Relaxed structures: Cr(110) on KBr(001) (rock salt structure)

The metal film is strained to fit the substrate, and the learned potential PET-MAD placed it. DFT then relaxed the substrate's upper half and the film's two nearest planes, with the rest of the film rigid.

The interface (18 Br, 80 Cr and 18 K atoms), relaxed in r2SCAN+rVV10:
116
Lattice="4.6221 9.2442 0 -9.2442 9.2442 0 0 0 26.537" pbc="T T F"
K 0.002 4.617 5.517
Br -2.311 6.929 5.5
Br 2.312 6.929 5.5
K -4.62 9.239 5.517
K 0.002 9.239 5.517
Br -6.933 11.551 5.5
Br -2.311 11.551 5.5
Br 2.311 11.551 5.5
K -4.62 13.861 5.517
K 0.002 13.861 5.517
Br -2.311 16.173 5.5
K -4.62 18.483 5.517
Br 0 0 8.8
K -2.311 2.311 8.8
Br -4.622 4.622 8.8
Br 0 4.622 8.8
K -6.933 6.933 8.8
K -2.311 6.933 8.8
K 2.311 6.933 8.8
Br -4.622 9.244 8.8
Br 0 9.244 8.8
K -6.933 11.555 8.8
K -2.311 11.555 8.8
Br -4.622 13.866 8.8
K 0.028 4.636 11.998
K -4.62 4.724 11.985
K -4.621 9.16 11.985
K 4.592 9.242 11.999
K 0.028 9.31 11.99
K -4.654 13.809 11.99
Br -2.197 6.975 12.14
Br -2.427 16.148 12.166
Br -2.289 2.381 12.345
Br -6.962 11.497 12.328
Br -2.309 11.565 12.345
Br 2.311 6.939 12.393
Cr -1.258 2.584 15.008
Cr 1.029 7.122 15.043
Cr -1.503 7.647 15
Cr -2.889 10.401 15.035
Cr -7.985 11.291 15.008
Cr -1.734 12.721 15.033
Cr -3.123 15.474 14.997
Cr -5.653 16 15.043
Cr -2.652 5.321 15.129
Cr -6.591 8.553 15.127
Cr -5.428 10.891 15.112
Cr 0.809 12.226 15.109
Cr -0.115 4.847 15.219
Cr -5.189 5.774 15.173
Cr -4.054 8.102 15.174
Cr 2.201 9.482 15.165
Cr -0.339 9.915 15.201
Cr -4.284 13.205 15.201
Cr -6.821 13.639 15.165
Cr -4.505 18.272 15.218
Cr -0.569 1.183 17.19
Cr 0.57 3.448 17.189
Cr -1.972 3.928 17.202
Cr 1.746 5.789 17.202
Cr -0.805 6.26 17.19
Cr -3.337 6.71 17.2
Cr -5.907 7.166 17.2
Cr 2.877 8.087 17.201
Cr 0.34 8.53 17.184
Cr -2.199 9.019 17.197
Cr -4.733 9.494 17.183
Cr -7.271 9.947 17.201
Cr 1.517 10.87 17.203
Cr -1.047 11.332 17.186
Cr -3.573 11.788 17.186
Cr -6.138 12.249 17.203
Cr 0.111 13.624 17.182
Cr -2.423 14.101 17.196
Cr -4.961 14.59 17.184
Cr -3.817 16.86 17.189
Cr -1.271 2.547 19.282
Cr -0.115 4.858 19.282
Cr -2.657 5.32 19.282
Cr -5.199 5.782 19.282
Cr 1.041 7.169 19.282
Cr -1.502 7.631 19.282
Cr -4.044 8.093 19.282
Cr -6.586 8.556 19.282
Cr 2.196 9.48 19.282
Cr -0.346 9.942 19.282
Cr -2.888 10.404 19.282
Cr -5.43 10.867 19.282
Cr -7.972 11.329 19.282
Cr 0.809 12.253 19.282
Cr -1.733 12.715 19.282
Cr -4.275 13.178 19.282
Cr -6.817 13.64 19.282
Cr -3.119 15.489 19.282
Cr -5.661 15.951 19.282
Cr -4.506 18.262 19.282
Cr -0.577 1.16 21.364
Cr 0.578 3.471 21.365
Cr -1.964 3.933 21.364
Cr 1.734 5.782 21.364
Cr -0.808 6.244 21.365
Cr -3.35 6.707 21.364
Cr -5.893 7.169 21.365
Cr 2.889 8.093 21.365
Cr 0.347 8.556 21.364
Cr -2.195 9.018 21.365
Cr -4.737 9.48 21.364
Cr -7.279 9.942 21.365
Cr 1.503 10.867 21.365
Cr -1.039 11.329 21.364
Cr -3.582 11.791 21.365
Cr -6.124 12.253 21.364
Cr 0.116 13.64 21.365
Cr -2.426 14.102 21.364
Cr -4.968 14.564 21.365
Cr -3.813 16.875 21.364

The substrate's slab alone (18 Br and 18 K atoms), relaxed in r2SCAN+rVV10:
36
Lattice="4.6221 9.2442 0 -9.2442 9.2442 0 0 0 26.537" pbc="T T F"
K 0.002 4.617 5.517
Br -2.311 6.929 5.5
Br 2.312 6.929 5.5
K -4.62 9.239 5.517
K 0.002 9.239 5.517
Br -6.933 11.551 5.5
Br -2.311 11.551 5.5
Br 2.311 11.551 5.5
K -4.62 13.861 5.517
K 0.002 13.861 5.517
Br -2.311 16.173 5.5
K -4.62 18.483 5.517
Br 0 0 8.8
K -2.311 2.311 8.8
Br -4.622 4.622 8.8
Br 0 4.622 8.8
K -6.933 6.933 8.8
K -2.311 6.933 8.8
K 2.311 6.933 8.8
Br -4.622 9.244 8.8
Br 0 9.244 8.8
K -6.933 11.555 8.8
K -2.311 11.555 8.8
Br -4.622 13.866 8.8
K -4.625 4.65 12.012
K 0.003 4.628 12.016
K -4.62 9.223 12.012
K 4.616 9.244 12.017
K 0.003 9.255 12.012
K -4.629 13.859 12.012
Br -2.31 2.327 12.093
Br -2.286 6.941 12.097
Br 2.31 6.936 12.104
Br -6.938 11.544 12.094
Br -2.312 11.559 12.097
Br -2.339 16.175 12.1

The substrate's slab alone (18 Br and 18 K atoms), relaxed in r2SCAN+rVV10:
36
Lattice="4.6221 9.2442 0 -9.2442 9.2442 0 0 0 26.537" pbc="T T F"
K 0.002 4.617 5.517
Br -2.311 6.929 5.5
Br 2.312 6.929 5.5
K -4.62 9.239 5.517
K 0.002 9.239 5.517
Br -6.933 11.551 5.5
Br -2.311 11.551 5.5
Br 2.311 11.551 5.5
K -4.62 13.861 5.517
K 0.002 13.861 5.517
Br -2.311 16.173 5.5
K -4.62 18.483 5.517
Br 0 0 8.8
K -2.311 2.311 8.8
Br -4.622 4.622 8.8
Br 0 4.622 8.8
K -6.933 6.933 8.8
K -2.311 6.933 8.8
K 2.311 6.933 8.8
Br -4.622 9.244 8.8
Br 0 9.244 8.8
K -6.933 11.555 8.8
K -2.311 11.555 8.8
Br -4.622 13.866 8.8
K 0.001 0.001 12.086
K -4.621 4.623 12.086
K 0.001 4.623 12.086
Br -2.316 6.932 12.097
Br 2.306 6.932 12.097
K -4.621 9.245 12.086
K 0.001 9.245 12.086
Br -6.938 11.554 12.097
Br -2.316 11.554 12.097
Br 2.306 11.554 12.097
K -4.621 13.867 12.086
Br -2.316 16.176 12.097

The strained film alone (80 Cr atoms), relaxed in r2SCAN+rVV10:
80
Lattice="4.6221 9.2442 0 -9.2442 9.2442 0 0 0 26.537" pbc="T T F"
Cr -1.222 2.57 14.371
Cr -0.067 4.881 14.371
Cr -2.609 5.343 14.371
Cr -5.151 5.805 14.371
Cr 1.089 7.192 14.371
Cr -1.453 7.654 14.371
Cr -3.995 8.116 14.371
Cr -6.538 8.579 14.371
Cr 2.244 9.503 14.371
Cr -0.298 9.965 14.371
Cr -2.84 10.427 14.371
Cr -5.382 10.89 14.371
Cr -7.924 11.352 14.371
Cr 0.858 12.276 14.371
Cr -1.684 12.738 14.371
Cr -4.226 13.201 14.371
Cr -6.769 13.663 14.371
Cr -3.071 15.512 14.371
Cr -5.613 15.974 14.371
Cr -4.458 18.285 14.371
Cr -0.529 1.184 16.451
Cr 0.627 3.495 16.451
Cr -1.916 3.957 16.451
Cr 1.782 5.806 16.451
Cr -0.76 6.268 16.451
Cr -3.302 6.73 16.451
Cr -5.844 7.192 16.451
Cr 2.938 8.117 16.451
Cr 0.395 8.579 16.451
Cr -2.147 9.041 16.451
Cr -4.689 9.503 16.451
Cr -7.231 9.966 16.451
Cr 1.551 10.89 16.451
Cr -0.991 11.352 16.451
Cr -3.533 11.814 16.451
Cr -6.076 12.277 16.451
Cr 0.164 13.663 16.451
Cr -2.378 14.126 16.451
Cr -4.92 14.588 16.451
Cr -3.764 16.899 16.451
Cr -1.222 2.57 18.536
Cr -0.067 4.881 18.536
Cr -2.609 5.344 18.536
Cr -5.151 5.806 18.536
Cr 1.089 7.192 18.536
Cr -1.454 7.655 18.536
Cr -3.996 8.117 18.536
Cr -6.538 8.579 18.536
Cr 2.244 9.503 18.536
Cr -0.298 9.966 18.536
Cr -2.84 10.428 18.536
Cr -5.382 10.89 18.536
Cr -7.924 11.352 18.536
Cr 0.858 12.277 18.536
Cr -1.685 12.739 18.536
Cr -4.227 13.201 18.536
Cr -6.769 13.663 18.536
Cr -3.071 15.512 18.536
Cr -5.613 15.974 18.536
Cr -4.458 18.285 18.536
Cr -0.529 1.184 20.619
Cr 0.626 3.495 20.619
Cr -1.916 3.957 20.619
Cr 1.782 5.806 20.619
Cr -0.76 6.268 20.619
Cr -3.302 6.73 20.619
Cr -5.844 7.192 20.619
Cr 2.937 8.117 20.619
Cr 0.395 8.579 20.619
Cr -2.147 9.041 20.619
Cr -4.689 9.503 20.619
Cr -7.231 9.966 20.619
Cr 1.551 10.89 20.619
Cr -0.991 11.352 20.619
Cr -3.533 11.814 20.619
Cr -6.076 12.277 20.619
Cr 0.164 13.663 20.619
Cr -2.378 14.126 20.619
Cr -4.92 14.588 20.619
Cr -3.765 16.899 20.619
